Relaxed point defects in LiGaTe2 (I-42d)

Each is one defect in a periodic cell, named by the atoms that it adds and removes. Nearby atoms may have rearranged, and its site needn't be the most stable one. Unless it was free, the lattice is the bulk crystal's, which may come from another functional.

Ga in place of one Te atom (Ga13Li12Te23, charge +2, atomic moments summing to 0.6 μB), relaxed in r2SCAN+rVV10:
48
Lattice="-9.5018 3.1673 -5.877 -3.1673 9.5018 5.877 3.1673 9.5018 -5.877" pbc="T T T"
Li -6.295 9.443 -8.898
Li -6.61 16.062 -8.555
Ga -3.099 12.422 -8.48
Te -8.03 7.877 -7.456
Te -7.893 14.062 -7.354
Te -4.819 11.026 -7.23
Ga -6.297 6.499 -6.204
Li -3.117 9.392 -5.752
Ga -6.344 12.641 -5.808
Ga 0.071 12.664 -5.796
Li -3.158 15.845 -5.802
Ga -6.748 4.627 -4.474
Te -7.783 17.393 -4.461
Te -4.933 7.774 -4.381
Te 1.447 7.843 -4.355
Te -7.857 11.035 -4.42
Te -1.45 11.084 -4.39
Te -4.794 14.192 -4.395
Li -9.532 12.677 -3.053
Li -3.157 6.225 -2.959
Ga -6.362 9.487 -2.958
Ga -6.226 15.876 -3.017
Ga -0.031 9.453 -2.926
Li -3.099 12.657 -2.904
Te -7.926 14.383 -1.633
Te -1.56 1.741 -1.473
Te -1.667 7.991 -1.516
Te -4.76 10.969 -1.539
Te -11.028 11.05 -1.467
Te -1.534 14.379 -1.475
Te -4.727 17.354 -1.484
Te -4.758 4.63 -1.372
Te -7.876 8.002 -1.434
Li -6.339 12.691 -0.161
Li -0.293 18.764 -0.209
Li -0.043 6.393 -0.062
Li 0.032 12.642 -0.062
Ga -9.501 9.504 -0.017
Ga -3.208 9.496 -0.037
Ga -3.172 15.814 -0.035
Te -1.689 11.089 1.377
Te -8.045 11.197 1.415
Te -4.709 14.219 1.362
Te -1.662 4.844 1.458
Te -4.68 7.972 1.494
Ga -3.201 12.648 2.801
Ga -3.174 6.413 2.947
Li -6.333 9.584 2.942

Ga in place of one Te atom (Ga13Li12Te23, charge -2, atomic moments summing to 0.4 μB), loosely relaxed in r2SCAN+rVV10:
48
Lattice="-9.5018 3.1673 -5.877 -3.1673 9.5018 5.877 3.1673 9.5018 -5.877" pbc="T T T"
Li -6.264 9.477 -8.782
Te -7.895 7.873 -7.331
Te -4.677 11.123 -7.31
Te -7.821 14.145 -7.348
Li -9.46 9.536 -5.877
Ga -6.251 12.6 -5.884
Li -9.455 15.827 -5.903
Li -3.138 9.469 -5.827
Ga -6.601 6.168 -5.609
Ga -8.075 4.442 -4.664
Te -4.87 7.922 -4.417
Te 1.487 7.859 -4.369
Te -7.808 11.131 -4.352
Te -1.422 11.095 -4.41
Te -4.771 14.249 -4.446
Te -7.775 17.397 -4.42
Ga -6.532 3.307 -3.146
Li -9.444 6.235 -3.128
Li -3.2 6.362 -2.913
Ga -6.292 9.494 -2.943
Ga 0.054 9.52 -2.925
Li -3.117 12.674 -2.944
Ga -6.302 15.777 -2.925
Li -9.454 12.741 -2.842
Te -1.638 1.737 -1.576
Te -4.779 4.617 -1.53
Te -7.956 8.011 -1.541
Te -1.562 8.06 -1.454
Te -1.547 14.384 -1.459
Te -4.708 17.331 -1.48
Te -4.746 11.024 -1.446
Te -11.105 11.1 -1.355
Te -7.922 14.453 -1.398
Li -6.303 6.35 -0.095
Li -0.312 18.97 -0.097
Ga -3.164 3.244 -0.046
Ga -9.459 9.53 0.022
Ga -3.146 9.551 0.022
Li -6.431 12.649 -0.012
Ga -3.194 15.819 0.022
Te -4.602 7.895 1.45
Te -1.634 4.768 1.474
Te -7.987 11.028 1.531
Te -1.652 11.125 1.499
Te -4.7 14.234 1.453
Li -6.296 9.447 2.885
Ga -3.063 6.376 2.978
Ga -3.135 12.759 2.964

Ga in place of one Te atom (Ga13Li12Te23, charge -4, atomic moments summing to 0.6 μB), relaxed in r2SCAN+rVV10:
48
Lattice="-9.5018 3.1673 -5.877 -3.1673 9.5018 5.877 3.1673 9.5018 -5.877" pbc="T T T"
Li -6.263 9.393 -8.881
Te -7.866 7.797 -7.37
Te -4.751 11.13 -7.414
Te -7.936 14.102 -7.35
Li -3.145 9.516 -5.969
Ga -6.327 12.566 -5.919
Ga -6.419 6.104 -5.743
Li 2.556 9.963 -5.375
Ga -7.89 4.575 -4.527
Te -4.767 7.918 -4.534
Te -1.46 11.042 -4.459
Te -4.794 14.205 -4.51
Te -7.741 17.4 -4.545
Te -7.851 11.038 -4.377
Te 1.388 7.808 -4.345
Ga -6.351 3.202 -3.239
Li -9.493 6.156 -3.195
Ga -6.3 9.359 -3.007
Ga -6.312 15.806 -3.04
Li -3.072 18.831 -2.994
Li -3.226 6.329 -2.927
Ga -0.07 9.436 -2.902
Li -3.086 12.684 -2.95
Li -9.546 12.73 -2.83
Te -1.651 1.672 -1.589
Te -7.892 7.876 -1.623
Te -4.765 10.97 -1.55
Te -4.799 4.597 -1.523
Te -7.818 14.361 -1.516
Te -1.535 14.46 -1.531
Te -4.729 17.278 -1.505
Te -1.634 7.99 -1.394
Te -11.078 12.137 -0.639
Ga -9.601 9.779 -0.254
Ga -3.13 3.229 -0.078
Li -6.251 6.381 -0.056
Li -0.039 12.729 -0.063
Li -0.028 6.185 0.029
Ga -3.285 9.495 0.038
Li -6.401 12.553 0.005
Ga -3.206 15.72 -0.036
Te -1.684 11.099 1.409
Te -1.725 4.667 1.517
Te -4.533 7.824 1.519
Te -7.898 10.891 1.54
Te -4.713 14.186 1.47
Ga -3.131 12.671 2.952
Ga -2.539 6.709 3.378
